Relaxed structures: Y8Ge5Te

One point defect at a time was put into Y8Ge5Te: Y-on-Ge antisite (site 1 of 2); Te interstitial; C interstitial. The perfect cell has 28 atoms. Its lattice was held, and the atoms relaxed.

Y8Ge5Te (I-4), relaxed in r2SCAN:
{"group": "I-4", "cell": {"a": 8.941, "c": 8.819}, "sites": [["Ge", "2a", 0, 0, 0], ["Ge", "8g", 0.1315, 0.7498, 0.6233], ["Te", "2c", 0, 0.5, 0.25], ["Y", "8g", 0.0665, 0.689, 0.935], ["Y", "8g", 0.0695, 0.8295, 0.3129]]}

A neutral Y-on-Ge antisite (site 1 of 2) in Y8Ge5Te (I-4), 28-atom cell, relaxed in r2SCAN:
{"group": "P-4", "cell": {"a": 8.941, "c": 8.819}, "sites": [["Ge", "1d", 0.5, 0.5, 0.5], ["Ge", "4h", 0.1318, 0.7554, 0.6329], ["Ge", "4h", 0.2481, 0.3611, 0.8787], ["Te", "2g", 0, 0.5, 0.2592], ["Y", "1a", 0, 0, 0], ["Y", "4h", 0.0758, 0.6652, 0.9398], ["Y", "4h", 0.0779, 0.824, 0.3243], ["Y", "4h", 0.1895, 0.4434, 0.5684], ["Y", "4h", 0.324, 0.4314, 0.1884]]}

A neutral Te interstitial in Y8Ge5Te (I-4), 28-atom cell, relaxed in r2SCAN:
29
Lattice="0 0 -8.8186 0 8.9411 0 8.9411 0 0" pbc="T T T"
Ge 8.802 0.04 -8.669
Ge 1.904 1.376 -8.521
Y 8.243 6.331 -8.157
Y 0.192 3.299 -7.897
Ge 2.154 5.653 -7.645
Ge 6.437 3.239 -7.506
Y 3.659 2.953 -7.082
Y 5.029 5.938 -7.103
Te 4.545 8.895 -6.512
Y 1.611 8.418 -6.208
Y 7.365 0.604 -5.96
Ge 7.748 6.703 -5.372
Te 1.081 2.352 -5.187
Y 7.142 3.934 -4.792
Y 1.635 5.322 -4.837
Ge 4.37 4.494 -4.297
Y 3.991 1.661 -3.857
Y 5.04 7.229 -3.769
Ge 2.204 7.903 -3.362
Ge 6.819 1.252 -3.231
Y 8.3 7.514 -2.698
Y 0.684 1.591 -2.318
Te 8.92 4.574 -2.01
Y 2.963 4.899 -1.569
Y 6.033 3.854 -1.47
Ge 3.691 2.079 -1.183
Ge 5.659 6.701 -1.016
Y 2.923 8.015 -0.625
Y 6.137 0.587 -0.508

A neutral C interstitial in Y8Ge5Te (I-4), 28-atom cell, relaxed in r2SCAN:
29
Lattice="0 0 -8.8186 0 8.9411 0 8.9411 0 0" pbc="T T T"
Y 0.653 2.62 -8.209
Y 8.6 6.439 -8.217
C 0.649 0.029 -7.708
Ge 6.761 3.249 -7.73
Ge 2.381 5.675 -7.643
Y 3.911 3.003 -7.155
Y 5.266 6.029 -7.171
Te 4.583 0.033 -6.612
Y 7.604 0.515 -6.262
Y 1.711 8.429 -5.839
Ge 7.827 6.643 -5.486
Ge 1.323 2.385 -5.423
Y 7.34 3.809 -5.005
Y 1.79 5.143 -4.909
Ge 4.577 4.507 -4.392
Y 3.918 1.758 -3.815
Y 5.145 7.284 -3.807
Ge 6.729 1.146 -3.455
Ge 2.346 7.79 -3.148
Y 0.617 1.633 -2.846
Y 8.389 7.382 -2.83
Te 0.095 4.514 -2.11
Y 6.1 3.874 -1.636
Y 3.025 5.209 -1.555
Ge 3.298 2.29 -1.073
Ge 5.776 6.675 -1.088
Y 5.894 0.607 -0.722
Ge 8.623 0.17 -0.549
Y 2.532 8.491 -0.327
